Relaxed structures from a DFT study of N2H4 adsorbed on W(110), with half a layer of O in threefold hollows (2×1)

They can include metastable forms and reference structures, such as a clean host or a free molecule. Learned potentials proposed many of the starting structures, and made any amorphous part.

A slab (H4N2O8W64), relaxed in r2SCAN+rVV10 with the first 32 atoms held:
78
Lattice="10.9511 0 0 -3.6504 10.3248 0 0 0 25" pbc="T T F"
W 0.913 1.291 5
W 3.65 1.291 5
W 6.388 1.291 5
W 9.126 1.291 5
W 0 3.872 5
W 2.738 3.872 5
W 5.476 3.872 5
W 8.213 3.872 5
W -0.913 6.453 5
W 1.825 6.453 5
W 4.563 6.453 5
W 7.301 6.453 5
W -1.825 9.034 5
W 0.913 9.034 5
W 3.65 9.034 5
W 6.388 9.034 5
W 0 0 7.235
W 2.738 0 7.235
W 5.476 0 7.235
W 8.213 0 7.235
W -0.913 2.581 7.235
W 1.825 2.581 7.235
W 4.563 2.581 7.235
W 7.301 2.581 7.235
W -1.825 5.162 7.235
W 0.913 5.162 7.235
W 3.65 5.162 7.235
W 6.388 5.162 7.235
W -2.738 7.744 7.235
W 0 7.744 7.235
W 2.738 7.744 7.235
W 5.476 7.744 7.235
W 0.902 1.303 9.5
W 3.635 1.317 9.454
W 6.377 1.296 9.494
W 9.111 1.298 9.461
W -0.024 3.891 9.512
W 2.715 3.887 9.46
W 5.464 3.875 9.486
W 8.202 3.877 9.463
W -0.928 6.473 9.517
W 1.804 6.465 9.455
W 4.553 6.463 9.487
W 7.301 6.467 9.476
W 3.641 9.044 9.495
W 6.382 9.04 9.466
W -1.828 9.054 9.498
W 0.896 9.055 9.453
W 6.339 5.115 11.638
W 5.382 0.092 11.652
W 10.854 0.06 11.67
W 7.306 2.544 11.706
W 1.827 2.559 11.718
W 4.453 2.667 11.661
W 9.928 2.66 11.678
W 0.919 5.141 11.713
W 3.527 5.25 11.661
W 0.008 7.721 11.696
W 5.459 7.709 11.7
W 2.63 7.828 11.654
W 8.07 7.791 11.748
W -0.896 10.313 11.696
W 4.584 10.294 11.718
W 8.998 5.173 11.759
O 1.33 0.906 12.858
O 6.808 0.891 12.86
O 0.42 3.483 12.88
O 5.925 3.487 12.867
O -0.398 6.103 12.909
O 5.012 6.053 12.869
O 4.066 8.638 12.862
O -1.292 8.73 12.884
N 8.28 5.515 13.907
N 8.098 6.967 13.925
H 7.415 5.064 14.203
H -1.989 7.395 14.264
H 7.33 7.221 14.544
H 9.027 5.256 14.554

A slab (H4N2O8W64), relaxed in rev-vdW-DF2 with the first 32 atoms held:
78
Lattice="10.9873 0 0 -3.6624 10.3589 0 0 0 25.0825" pbc="T T F"
W 0.916 1.295 5.017
W 3.662 1.295 5.017
W 6.409 1.295 5.017
W 9.156 1.295 5.017
W 0 3.885 5.017
W 2.747 3.885 5.017
W 5.494 3.885 5.017
W 8.24 3.885 5.017
W -0.916 6.474 5.017
W 1.831 6.474 5.017
W 4.578 6.474 5.017
W 7.325 6.474 5.017
W -1.831 9.064 5.017
W 0.916 9.064 5.017
W 3.662 9.064 5.017
W 6.409 9.064 5.017
W 0 0 7.259
W 2.747 0 7.259
W 5.494 0 7.259
W 8.24 0 7.259
W -0.916 2.59 7.259
W 1.831 2.59 7.259
W 4.578 2.59 7.259
W 7.325 2.59 7.259
W -1.831 5.179 7.259
W 0.916 5.179 7.259
W 3.662 5.179 7.259
W 6.409 5.179 7.259
W -2.747 7.77 7.259
W 0 7.77 7.259
W 2.747 7.77 7.259
W 5.494 7.77 7.259
W 0.904 1.307 9.53
W 3.646 1.323 9.482
W 6.398 1.301 9.523
W 9.14 1.304 9.49
W -0.026 3.904 9.542
W 2.722 3.901 9.489
W 5.481 3.887 9.513
W 8.228 3.891 9.491
W -0.932 6.493 9.545
W 1.808 6.488 9.484
W 4.567 6.484 9.515
W 7.324 6.49 9.504
W -1.835 9.084 9.527
W 0.899 9.087 9.481
W 3.652 9.074 9.524
W 6.403 9.072 9.495
W 5.395 0.1 11.689
W 10.886 0.066 11.708
W 7.325 2.558 11.74
W 4.464 2.684 11.698
W 9.958 2.675 11.717
W 6.352 5.135 11.669
W 0.917 5.161 11.744
W 3.535 5.274 11.699
W 5.472 7.738 11.73
W 0.002 7.751 11.726
W 2.633 7.863 11.691
W -0.904 10.35 11.728
W 1.83 2.572 11.75
W 9.022 5.195 11.795
W 8.091 7.816 11.788
W 4.594 10.332 11.75
O 1.338 0.912 12.902
O 6.833 0.899 12.905
O 0.428 3.498 12.925
O 5.945 3.503 12.913
O -0.392 6.129 12.949
O 5.026 6.077 12.913
O 4.082 8.67 12.906
O -1.297 8.761 12.928
N 8.325 5.54 13.95
N 8.104 6.995 13.964
H 7.468 5.062 14.261
H -2.033 7.455 14.327
H 9.095 5.305 14.595
H 7.305 7.23 14.566

A slab (H4N2O8W64), relaxed in vdW-DF2 with the first 32 atoms held:
78
Lattice="11.2424 0 0 -3.7475 10.5994 0 0 0 25.665" pbc="T T F"
W 0.937 1.325 5.133
W 3.747 1.325 5.133
W 6.558 1.325 5.133
W 9.369 1.325 5.133
W 0 3.975 5.133
W 2.811 3.975 5.133
W 5.622 3.975 5.133
W 8.431 3.975 5.133
W -0.937 6.625 5.133
W 1.873 6.625 5.133
W 4.684 6.625 5.133
W 7.495 6.625 5.133
W -1.874 9.274 5.133
W 0.937 9.274 5.133
W 3.747 9.274 5.133
W 6.558 9.274 5.133
W 0 0 7.428
W 2.811 0 7.428
W 5.622 0 7.428
W 8.431 0 7.428
W -0.937 2.65 7.428
W 1.873 2.65 7.428
W 4.684 2.65 7.428
W 7.495 2.65 7.428
W -1.874 5.299 7.428
W 0.937 5.299 7.428
W 3.747 5.299 7.428
W 6.558 5.299 7.428
W -2.811 7.95 7.428
W 0 7.95 7.428
W 2.811 7.95 7.428
W 5.622 7.95 7.428
W 6.549 1.331 9.747
W 9.353 1.334 9.713
W 3.731 1.354 9.702
W 2.785 3.991 9.71
W 5.612 3.979 9.738
W 8.419 3.982 9.713
W 1.852 6.638 9.704
W 4.675 6.635 9.74
W 7.496 6.643 9.729
W 0.92 9.299 9.7
W 3.74 9.285 9.748
W 6.552 9.282 9.716
W 0.928 1.337 9.755
W -0.025 3.995 9.767
W -0.952 6.643 9.772
W -1.876 9.293 9.756
W 6.516 5.242 11.947
W 5.512 0.103 11.96
W 11.13 0.061 11.984
W 1.888 2.621 12.028
W 7.51 2.606 12.018
W 4.555 2.742 11.97
W 10.178 2.74 11.991
W 0.958 5.272 12.02
W 3.606 5.393 11.971
W 0.025 7.925 12.001
W 5.616 7.908 12.008
W 2.687 8.045 11.962
W -0.905 10.583 12.007
W 4.72 10.563 12.028
W 9.217 5.306 12.068
W 8.264 8.005 12.064
O 1.368 0.921 13.183
O 6.995 0.907 13.185
O 0.441 3.568 13.205
O 6.08 3.568 13.191
O 5.145 6.205 13.191
O -0.392 6.269 13.222
O 4.181 8.859 13.186
O -1.317 8.956 13.206
N 8.554 5.671 14.336
N 8.318 7.157 14.35
H 7.711 5.208 14.682
H -2.076 7.606 14.706
H -1.911 5.454 14.966
H 7.541 7.373 14.976

A slab (H4N2O8W64), relaxed in RPBE with the first 32 atoms held:
78
Lattice="11.0749 0 0 -3.6916 10.4415 0 0 0 25.2825" pbc="T T F"
W 0.923 1.306 5.056
W 3.691 1.306 5.056
W 6.46 1.306 5.056
W 9.229 1.306 5.056
W 0 3.916 5.056
W 2.769 3.916 5.056
W 5.538 3.916 5.056
W 8.306 3.916 5.056
W -0.923 6.526 5.056
W 1.846 6.526 5.056
W 4.615 6.526 5.056
W 7.383 6.526 5.056
W -1.846 9.136 5.056
W 0.923 9.136 5.056
W 3.691 9.136 5.056
W 6.46 9.136 5.056
W 0 0 7.317
W 2.769 0 7.317
W 5.538 0 7.317
W 8.306 0 7.317
W -0.923 2.61 7.317
W 1.846 2.61 7.317
W 4.615 2.61 7.317
W 7.384 2.61 7.317
W -1.846 5.22 7.317
W 0.923 5.22 7.317
W 3.691 5.22 7.317
W 6.46 5.22 7.317
W -2.769 7.831 7.317
W 0 7.831 7.317
W 2.769 7.831 7.317
W 5.538 7.831 7.317
W 0.912 1.317 9.607
W 3.675 1.332 9.558
W 6.449 1.312 9.599
W 9.213 1.315 9.568
W -0.026 3.935 9.619
W 2.744 3.93 9.564
W 5.525 3.919 9.59
W 8.293 3.924 9.572
W -0.94 6.545 9.625
W 1.823 6.539 9.56
W 4.604 6.536 9.591
W 7.383 6.542 9.585
W 3.682 9.147 9.6
W 6.455 9.143 9.574
W -1.85 9.155 9.607
W 0.906 9.159 9.557
W 5.443 0.101 11.776
W 10.976 0.069 11.797
W 1.845 2.587 11.843
W 7.383 2.576 11.834
W 4.501 2.702 11.783
W 10.04 2.697 11.805
W 0.928 5.199 11.835
W 6.404 5.171 11.768
W 3.566 5.313 11.784
W 0.009 7.812 11.819
W 5.518 7.796 11.824
W 2.661 7.926 11.776
W -0.909 10.429 11.822
W 4.632 10.412 11.843
W 9.095 5.243 11.896
W 8.161 7.879 11.883
O 1.355 0.912 13.008
O 6.894 0.897 13.009
O 0.438 3.517 13.029
O 5.992 3.517 13.016
O 5.066 6.116 13.015
O 4.122 8.731 13.011
O -1.289 8.829 13.034
O -0.368 6.178 13.055
N 8.406 5.602 14.112
N 8.171 7.062 14.127
H 7.554 5.126 14.425
H -2.06 7.521 14.493
H 7.381 7.285 14.74
H 9.166 5.373 14.765
